Relaxed structures from a DFT study of (CH3)3CNH adsorbed on Mo(321)

They can include metastable forms and reference structures, such as a clean host or a free molecule. Learned potentials proposed many of the starting structures, and made any amorphous part.

A slab (C4H10Mo66N), relaxed in rev-vdW-DF2 with the first 30 atoms held:
81
Lattice="9.9571 0 0 -1.9914 11.1768 0 0 0 27.5" pbc="T T F"
Mo 0 0 6
Mo 7.966 1.863 6
Mo 5.974 3.726 6
Mo 3.983 5.588 6
Mo 1.991 7.451 6
Mo 0 9.314 6
Mo 2.987 0.532 6.841
Mo 0.996 2.395 6.841
Mo 8.961 4.258 6.841
Mo 6.97 6.121 6.841
Mo 4.978 7.983 6.841
Mo 2.987 9.846 6.841
Mo 5.974 1.065 7.683
Mo 3.983 2.927 7.683
Mo 1.991 4.79 7.683
Mo 0 6.653 7.683
Mo 7.966 8.516 7.683
Mo 5.974 10.379 7.683
Mo 8.961 1.597 8.525
Mo 6.97 3.46 8.525
Mo 4.978 5.322 8.525
Mo 2.987 7.185 8.525
Mo 0.996 9.048 8.525
Mo -0.996 10.911 8.525
Mo 3.983 0.266 9.366
Mo 1.991 2.129 9.366
Mo 0 3.992 9.366
Mo 7.966 5.854 9.366
Mo 5.974 7.717 9.366
Mo 3.983 9.58 9.366
Mo 6.992 0.795 10.217
Mo 5.003 2.657 10.22
Mo 3.002 4.514 10.221
Mo 1.012 6.38 10.213
Mo -0.977 8.253 10.212
Mo 6.992 10.109 10.219
Mo 0.043 1.309 11.071
Mo 8.006 3.172 11.071
Mo 6.004 5.029 11.066
Mo 4.022 6.89 11.069
Mo 2.028 8.753 11.068
Mo 0.04 10.619 11.069
Mo 3.027 1.845 11.901
Mo 1.015 3.723 11.916
Mo -0.992 5.596 11.851
Mo 7.006 7.439 11.901
Mo 5.013 9.294 11.902
Mo 3.025 11.157 11.908
Mo 7.993 0.518 12.768
Mo 5.997 2.379 12.778
Mo 3.988 4.231 12.794
Mo 1.993 6.096 12.768
Mo 0.017 7.947 12.774
Mo 7.986 9.826 12.775
Mo 0.979 1.098 13.475
Mo 8.947 2.978 13.466
Mo 6.967 4.829 13.469
Mo 4.942 6.685 13.48
Mo 2.952 8.526 13.476
Mo 0.967 10.402 13.482
Mo 3.962 1.568 14.235
Mo 7.979 7.135 14.23
Mo 5.935 9.028 14.218
Mo 3.97 10.873 14.219
Mo 1.99 3.41 14.294
Mo 0.003 5.341 14.311
N 1.213 4.568 15.93
H 1.901 5.314 16.12
H 8.888 3.124 16.409
H 0.341 2.038 16.563
C -0.203 2.867 17.046
C 0.705 4.079 17.252
H -0.955 5.49 17.315
H 2.487 2.883 17.626
C -0.081 5.212 17.927
H 9.369 2.511 18.013
C 1.913 3.687 18.113
H 0.549 6.107 18.051
H 2.585 4.548 18.259
H -0.44 4.903 18.92
H 1.589 3.334 19.103

A slab (C4H10Mo66N), relaxed in rev-vdW-DF2 with the first 30 atoms held:
81
Lattice="9.9571 0 0 -1.9914 11.1768 0 0 0 27.5" pbc="T T F"
Mo 0 0 6
Mo 7.966 1.863 6
Mo 5.974 3.726 6
Mo 3.983 5.588 6
Mo 1.991 7.451 6
Mo 0 9.314 6
Mo 2.987 0.532 6.841
Mo 0.996 2.395 6.841
Mo 8.961 4.258 6.841
Mo 6.97 6.121 6.841
Mo 4.978 7.983 6.841
Mo 2.987 9.846 6.841
Mo 5.974 1.065 7.683
Mo 3.983 2.927 7.683
Mo 1.991 4.79 7.683
Mo 0 6.653 7.683
Mo 7.966 8.516 7.683
Mo 5.974 10.379 7.683
Mo 8.961 1.597 8.525
Mo 6.97 3.46 8.525
Mo 4.978 5.322 8.525
Mo 2.987 7.185 8.525
Mo 0.996 9.048 8.525
Mo -0.996 10.911 8.525
Mo 3.983 0.266 9.366
Mo 1.991 2.129 9.366
Mo 0 3.992 9.366
Mo 7.966 5.854 9.366
Mo 5.974 7.717 9.366
Mo 3.983 9.58 9.366
Mo 6.989 0.801 10.213
Mo 5.001 2.657 10.218
Mo 3.009 4.52 10.217
Mo 1.019 6.382 10.219
Mo -0.98 8.24 10.222
Mo 6.987 10.106 10.216
Mo 0.036 1.302 11.067
Mo 8.004 3.167 11.07
Mo 6.018 5.034 11.069
Mo 4.023 6.898 11.07
Mo 2.023 8.754 11.065
Mo 0.039 10.615 11.066
Mo 3.022 1.846 11.901
Mo 1.032 3.708 11.908
Mo -0.958 5.573 11.902
Mo 6.991 7.452 11.918
Mo 4.983 9.32 11.859
Mo 3.023 11.163 11.903
Mo 7.985 0.493 12.776
Mo 5.993 2.374 12.775
Mo 4.007 4.243 12.767
Mo 2.013 6.106 12.778
Mo 0.01 7.959 12.789
Mo 7.969 9.818 12.769
Mo 0.962 1.08 13.468
Mo 8.929 2.953 13.481
Mo 6.947 4.829 13.479
Mo 4.958 6.693 13.455
Mo 2.984 8.551 13.471
Mo 0.968 10.41 13.472
Mo 3.946 1.58 14.218
Mo 1.976 3.424 14.22
Mo -0.026 5.295 14.233
Mo 4 10.86 14.235
Mo 7.95 7.14 14.297
Mo 5.962 9.063 14.32
N 6.976 8.079 15.973
H -0.722 9.639 16.096
H 7.805 10.693 16.197
H 6.34 7.35 16.332
C -1.549 9.953 16.752
C 7.562 8.756 17.177
H -0.688 7.408 17.288
H 5.772 9.947 17.535
H -1.125 10.45 17.637
C 8.436 7.741 17.927
C 6.405 9.223 18.071
H 7.849 6.855 18.218
H 5.773 8.373 18.374
H -1.101 8.19 18.84
H 6.787 9.706 18.983

A slab (C4H10Mo66N), relaxed in rev-vdW-DF2 with the first 30 atoms held:
81
Lattice="9.9571 0 0 -1.9914 11.1768 0 0 0 27.5" pbc="T T F"
Mo 0 0 6
Mo 7.966 1.863 6
Mo 5.974 3.726 6
Mo 3.983 5.588 6
Mo 1.991 7.451 6
Mo 0 9.314 6
Mo 2.987 0.532 6.841
Mo 0.996 2.395 6.841
Mo 8.961 4.258 6.841
Mo 6.97 6.121 6.841
Mo 4.978 7.983 6.841
Mo 2.987 9.846 6.841
Mo 5.974 1.065 7.683
Mo 3.983 2.927 7.683
Mo 1.991 4.79 7.683
Mo 0 6.653 7.683
Mo 7.966 8.516 7.683
Mo 5.974 10.379 7.683
Mo 8.961 1.597 8.525
Mo 6.97 3.46 8.525
Mo 4.978 5.322 8.525
Mo 2.987 7.185 8.525
Mo 0.996 9.048 8.525
Mo -0.996 10.911 8.525
Mo 3.983 0.266 9.366
Mo 1.991 2.129 9.366
Mo 0 3.992 9.366
Mo 7.966 5.854 9.366
Mo 5.974 7.717 9.366
Mo 3.983 9.58 9.366
Mo 6.991 0.795 10.217
Mo 5.002 2.656 10.219
Mo 3.002 4.514 10.222
Mo 1.013 6.38 10.216
Mo -0.977 8.252 10.212
Mo 6.992 10.108 10.218
Mo 0.044 1.308 11.069
Mo 8.005 3.172 11.07
Mo 6.006 5.028 11.065
Mo 4.022 6.889 11.067
Mo 2.028 8.753 11.068
Mo 0.038 10.618 11.07
Mo 3.024 1.847 11.902
Mo 1.017 3.726 11.918
Mo -0.991 5.595 11.858
Mo 7.005 7.437 11.903
Mo 5.013 9.297 11.901
Mo 3.023 11.159 11.908
Mo 7.99 0.518 12.767
Mo 5.996 2.381 12.778
Mo 3.994 4.232 12.787
Mo 1.995 6.092 12.77
Mo 0.019 7.945 12.776
Mo 7.984 9.825 12.775
Mo 0.973 1.104 13.48
Mo 8.941 2.967 13.455
Mo 6.968 4.825 13.47
Mo 4.951 6.684 13.471
Mo 2.953 8.531 13.469
Mo 0.963 10.404 13.481
Mo 3.956 1.569 14.234
Mo 7.981 7.135 14.232
Mo 5.936 9.032 14.218
Mo 3.968 10.875 14.22
Mo 1.976 3.41 14.3
Mo -0.008 5.338 14.318
N 1.008 4.355 15.973
H 2.311 6.779 16.08
H 3.507 5.471 16.223
H 0.344 3.652 16.333
C 2.699 5.999 16.756
C 1.593 5.035 17.177
H 0.062 6.585 17.235
H 2.965 3.393 17.584
H 3.128 6.491 17.642
C 0.475 5.803 17.894
C 2.168 3.952 18.099
H -0.347 5.127 18.181
H 1.386 3.237 18.402
H 0.855 6.289 18.806
H 2.59 4.401 19.01

A slab (C4H10Mo66N), relaxed in rev-vdW-DF2 with the first 30 atoms held:
81
Lattice="9.9571 0 0 -1.9914 11.1768 0 0 0 27.5" pbc="T T F"
Mo 0 0 6
Mo 7.966 1.863 6
Mo 5.974 3.726 6
Mo 3.983 5.588 6
Mo 1.991 7.451 6
Mo 0 9.314 6
Mo 2.987 0.532 6.841
Mo 0.996 2.395 6.841
Mo 8.961 4.258 6.841
Mo 6.97 6.121 6.841
Mo 4.978 7.983 6.841
Mo 2.987 9.846 6.841
Mo 5.974 1.065 7.683
Mo 3.983 2.927 7.683
Mo 1.991 4.79 7.683
Mo 0 6.653 7.683
Mo 7.966 8.516 7.683
Mo 5.974 10.379 7.683
Mo 8.961 1.597 8.525
Mo 6.97 3.46 8.525
Mo 4.978 5.322 8.525
Mo 2.987 7.185 8.525
Mo 0.996 9.048 8.525
Mo -0.996 10.911 8.525
Mo 3.983 0.266 9.366
Mo 1.991 2.129 9.366
Mo 0 3.992 9.366
Mo 7.966 5.854 9.366
Mo 5.974 7.717 9.366
Mo 3.983 9.58 9.366
Mo 6.989 0.801 10.212
Mo 5.001 2.657 10.218
Mo 3.009 4.52 10.217
Mo 1.019 6.382 10.219
Mo -0.98 8.24 10.222
Mo 6.988 10.106 10.216
Mo 0.036 1.302 11.067
Mo 8.004 3.167 11.07
Mo 6.018 5.034 11.069
Mo 4.023 6.898 11.07
Mo 2.023 8.754 11.065
Mo 0.039 10.615 11.066
Mo 3.022 1.846 11.901
Mo 1.032 3.708 11.908
Mo -0.958 5.572 11.902
Mo 6.991 7.452 11.918
Mo 4.983 9.32 11.858
Mo 3.022 11.163 11.903
Mo 7.985 0.493 12.776
Mo 5.993 2.374 12.775
Mo 4.007 4.243 12.767
Mo 2.013 6.106 12.778
Mo 0.01 7.958 12.788
Mo 7.969 9.818 12.769
Mo 0.962 1.08 13.469
Mo 8.929 2.953 13.481
Mo 6.947 4.83 13.48
Mo 4.958 6.693 13.455
Mo 2.985 8.551 13.471
Mo 0.968 10.41 13.472
Mo 3.946 1.58 14.218
Mo 1.976 3.424 14.22
Mo -0.027 5.295 14.233
Mo 3.999 10.86 14.234
Mo 7.95 7.138 14.298
Mo 5.964 9.064 14.319
N 6.98 8.081 15.973
H -0.598 9.449 16.146
H 8.022 10.623 16.137
H 6.332 7.364 16.333
C -1.424 9.859 16.748
C 7.566 8.758 17.177
H -0.821 7.269 17.418
H 5.879 10.12 17.405
H -0.999 10.355 17.634
C 8.312 7.703 18.005
C 6.417 9.361 17.997
H 7.635 6.887 18.305
H 5.695 8.583 18.294
H -1.224 8.152 18.917
H 6.798 9.842 18.91
